Relaxed structures from a DFT study of these cases:
- the etch step (*Si)GeF3 + F(g) → *Si• + GeF4(g) (F• breaking the last Ge-Si back bond, from the Ge side; once the site has reacted with 2 F2) on Si0.5Ge0.5(100)-(2×1), with one F on each dimer atom
- the etch step F(g) → F (on the site's own Ge), with the surface's Ge-F parted (the first reaction of F• near the Ge-Si back bond of (*Si)GeF3; once the site has reacted with 2 F2) on Si0.5Ge0.5(100)-(2×1), with one F on each dimer atom

They can include metastable forms and reference structures, such as a clean host or a free molecule. Learned potentials proposed many of the starting structures, and made any amorphous part.

A slab (F13Ge28H16Si28), relaxed in r2SCAN+rVV10 with the first 32 atoms held:
85
Lattice="11.0667 0 0 0 11.0667 0 0 0 27.5" pbc="T T F"
H 3.6 0.84 6.01
H 9.12 0.84 6.01
H 4.7 1.92 6.02
H 10.26 1.95 6.04
H 0.81 3.58 6.04
H 6.37 3.6 6.02
H 1.93 4.68 6.03
H 7.48 4.72 6.05
H 9.13 6.33 6.04
H 3.58 6.37 6
H 4.72 7.49 6.04
H 10.24 7.5 6.04
H 0.83 9.1 6.05
H 6.34 9.12 6.04
H 1.93 10.23 6.02
H 7.47 10.22 6.02
Ge 2.77 0 6.96
Ge 8.3 0 6.96
Si 0 2.77 6.96
Ge 5.53 2.77 6.96
Ge 2.77 5.53 6.96
Si 8.3 5.53 6.96
Si 0 8.3 6.96
Si 5.53 8.3 6.96
Si 1.38 1.38 8.34
Ge 6.92 1.38 8.34
Si 4.15 4.15 8.34
Ge 9.68 4.15 8.34
Si 1.38 6.92 8.34
Si 6.92 6.92 8.34
Ge 4.15 9.68 8.34
Ge 9.68 9.68 8.34
Si 2.724 2.804 9.672
Si 0.034 5.523 9.713
Ge 5.552 5.526 9.722
Ge 2.75 8.286 9.711
Si 8.257 8.292 9.693
Si 5.554 11.032 9.719
Ge 0.002 0.036 9.752
Ge 8.324 2.766 9.802
Ge 4.125 1.386 10.981
Ge 9.65 6.91 11.031
Si 1.43 9.713 11.044
Si 1.353 4.12 11.115
Si 6.965 4.216 11.125
Si 9.696 1.37 11.197
Ge 4.123 6.9 11.155
Ge 6.887 9.618 11.172
Ge 0.044 8.321 12.345
Ge 5.546 2.792 12.371
Si 2.785 11.065 12.381
Si -0.001 2.758 12.533
Si 8.295 5.606 12.518
Ge 2.739 5.492 12.596
Si 5.449 8.258 12.613
Ge 8.325 11.024 12.608
Si 1.451 1.353 13.78
Si 9.906 9.701 13.827
Ge 6.794 1.352 13.884
Ge 4.248 4.112 13.93
Ge 9.62 4.155 13.9
Si 6.723 6.741 13.917
Ge 1.308 6.963 13.928
Si 4.082 9.745 13.863
F 9.317 8.508 14.779
Si 4.994 0.423 15.13
Ge 3.299 2.183 15.093
Ge 2.227 8.896 15.122
Si 0.543 10.699 15.091
Ge 7.749 3.155 15.161
Si 11.05 5.493 15.248
F 7.177 9.883 15.223
Si 6.233 5.04 15.581
Ge 7.12 8.206 15.775
F 1.018 4.507 15.941
F 10.243 6.254 16.37
F 5.483 8.187 16.367
F 0.104 0.058 16.558
F 4.987 4.985 16.574
F 7.294 5.722 16.616
F 5.297 0.133 16.66
F 2.792 2.45 16.731
F 8.38 2.606 16.69
F 2.602 8.505 16.768
F 8.094 8.289 17.163

A slab (F13Ge28H16Si28, net moment 1 μB), relaxed in r2SCAN+rVV10 with the first 32 atoms held:
85
Lattice="11.0667 0 0 0 11.0667 0 0 0 27.5" pbc="T T F"
H 3.6 0.84 6.01
H 9.12 0.84 6.01
H 4.7 1.92 6.02
H 10.26 1.95 6.04
H 0.81 3.58 6.04
H 6.37 3.6 6.02
H 1.93 4.68 6.03
H 7.48 4.72 6.05
H 9.13 6.33 6.04
H 3.58 6.37 6
H 4.72 7.49 6.04
H 10.24 7.5 6.04
H 0.83 9.1 6.05
H 6.34 9.12 6.04
H 1.93 10.23 6.02
H 7.47 10.22 6.02
Ge 2.77 0 6.96
Ge 8.3 0 6.96
Si 0 2.77 6.96
Ge 5.53 2.77 6.96
Ge 2.77 5.53 6.96
Si 8.3 5.53 6.96
Si 0 8.3 6.96
Si 5.53 8.3 6.96
Si 1.38 1.38 8.34
Ge 6.92 1.38 8.34
Si 4.15 4.15 8.34
Ge 9.68 4.15 8.34
Si 1.38 6.92 8.34
Si 6.92 6.92 8.34
Ge 4.15 9.68 8.34
Ge 9.68 9.68 8.34
Ge 0.003 0.033 9.749
Si 2.726 2.802 9.67
Si 0.026 5.524 9.707
Ge 5.554 5.528 9.72
Ge 2.752 8.285 9.71
Si 8.254 8.295 9.694
Si 5.554 11.029 9.723
Ge 8.325 2.764 9.799
Ge 4.131 1.388 10.986
Ge 9.653 6.918 11.032
Si 1.439 9.717 11.041
Si 1.343 4.12 11.101
Si 6.975 4.225 11.121
Si 9.696 1.367 11.192
Ge 4.132 6.905 11.157
Ge 6.886 9.611 11.186
Ge 0.041 8.339 12.344
Ge 5.561 2.801 12.363
Si 2.791 11.062 12.385
Si 0.009 2.744 12.516
Si 8.308 5.605 12.521
Ge 2.699 5.517 12.552
Si 5.45 8.247 12.633
Ge 8.323 11.031 12.607
Si 1.44 1.333 13.785
Si 9.897 9.707 13.833
Ge 6.799 1.37 13.89
Ge 4.16 4.083 13.859
Ge 9.658 4.154 13.878
Si 6.734 6.714 13.949
Ge 1.306 6.986 13.925
Si 4.089 9.751 13.875
F 9.295 8.494 14.755
Si 5.001 0.438 15.128
Ge 3.278 2.178 15.092
Ge 2.235 8.903 15.126
Si 0.53 10.687 15.101
Ge 7.827 3.139 15.155
Si 11.062 5.504 15.235
F 7.177 9.89 15.23
Si 6.387 5.042 15.648
Ge 7.142 8.216 15.783
F 1.03 4.533 15.949
F 10.224 6.252 16.345
F 5.512 8.176 16.395
F 5.046 4.853 16.482
F 0.112 0.062 16.57
F 5.3 0.155 16.661
F 2.8 2.483 16.732
F 8.466 2.575 16.675
F 7.329 5.729 16.758
F 2.605 8.495 16.771
F 8.125 8.311 17.164

A slab (F9Ge27H16Si28, net moment 1 μB), relaxed in r2SCAN+rVV10 with the first 32 atoms held:
80
Lattice="11.0667 0 0 0 11.0667 0 0 0 27.5" pbc="T T F"
H 3.6 0.84 6.01
H 9.12 0.84 6.01
H 4.7 1.92 6.02
H 10.26 1.95 6.04
H 0.81 3.58 6.04
H 6.37 3.6 6.02
H 1.93 4.68 6.03
H 7.48 4.72 6.05
H 9.13 6.33 6.04
H 3.58 6.37 6
H 4.72 7.49 6.04
H 10.24 7.5 6.04
H 0.83 9.1 6.05
H 6.34 9.12 6.04
H 1.93 10.23 6.02
H 7.47 10.22 6.02
Ge 2.77 0 6.96
Ge 8.3 0 6.96
Si 0 2.77 6.96
Ge 5.53 2.77 6.96
Ge 2.77 5.53 6.96
Si 8.3 5.53 6.96
Si 0 8.3 6.96
Si 5.53 8.3 6.96
Si 1.38 1.38 8.34
Ge 6.92 1.38 8.34
Si 4.15 4.15 8.34
Ge 9.68 4.15 8.34
Si 1.38 6.92 8.34
Si 6.92 6.92 8.34
Ge 4.15 9.68 8.34
Ge 9.68 9.68 8.34
Si 2.726 2.804 9.67
Si 0.048 5.517 9.7
Ge 5.552 5.525 9.721
Ge 2.736 8.286 9.739
Si 8.26 8.304 9.687
Si 5.547 11.05 9.714
Ge 0.006 0.024 9.756
Ge 8.324 2.749 9.782
Ge 4.121 1.392 10.996
Ge 9.665 6.904 10.993
Si 1.374 4.132 11.119
Si 6.951 4.173 11.095
Si 1.379 9.685 11.096
Si 9.718 1.394 11.18
Ge 4.163 6.918 11.178
Ge 6.91 9.671 11.156
Ge 5.53 2.792 12.403
Si 8.307 5.568 12.409
Ge 11.014 8.309 12.433
Si 2.77 11.055 12.373
Si 0.029 2.75 12.523
Ge 8.343 0.021 12.595
Ge 2.744 5.507 12.582
Si 5.529 8.299 12.596
Si 1.434 1.31 13.803
Ge 9.663 4.187 13.834
Si 6.889 6.804 13.792
Si 4.116 9.758 13.823
Ge 6.84 1.41 13.937
Ge 1.323 6.969 13.935
Si 9.777 9.71 13.914
Ge 4.204 4.121 13.976
F 8.868 8.816 14.904
Si 5.018 0.427 15.106
Ge 3.273 2.162 15.103
Ge 7.766 3.33 15.115
Si 6.049 5.103 15.142
Ge 2.266 8.903 15.088
Si 0.513 10.649 15.101
Si 11.025 5.534 15.23
F 0.918 4.562 16.042
F 10.132 6.333 16.266
F 0.156 0.018 16.592
F 5.691 5.526 16.635
F 5.383 11.063 16.596
F 8.261 2.948 16.742
F 2.736 8.504 16.719
F 2.822 2.449 16.759
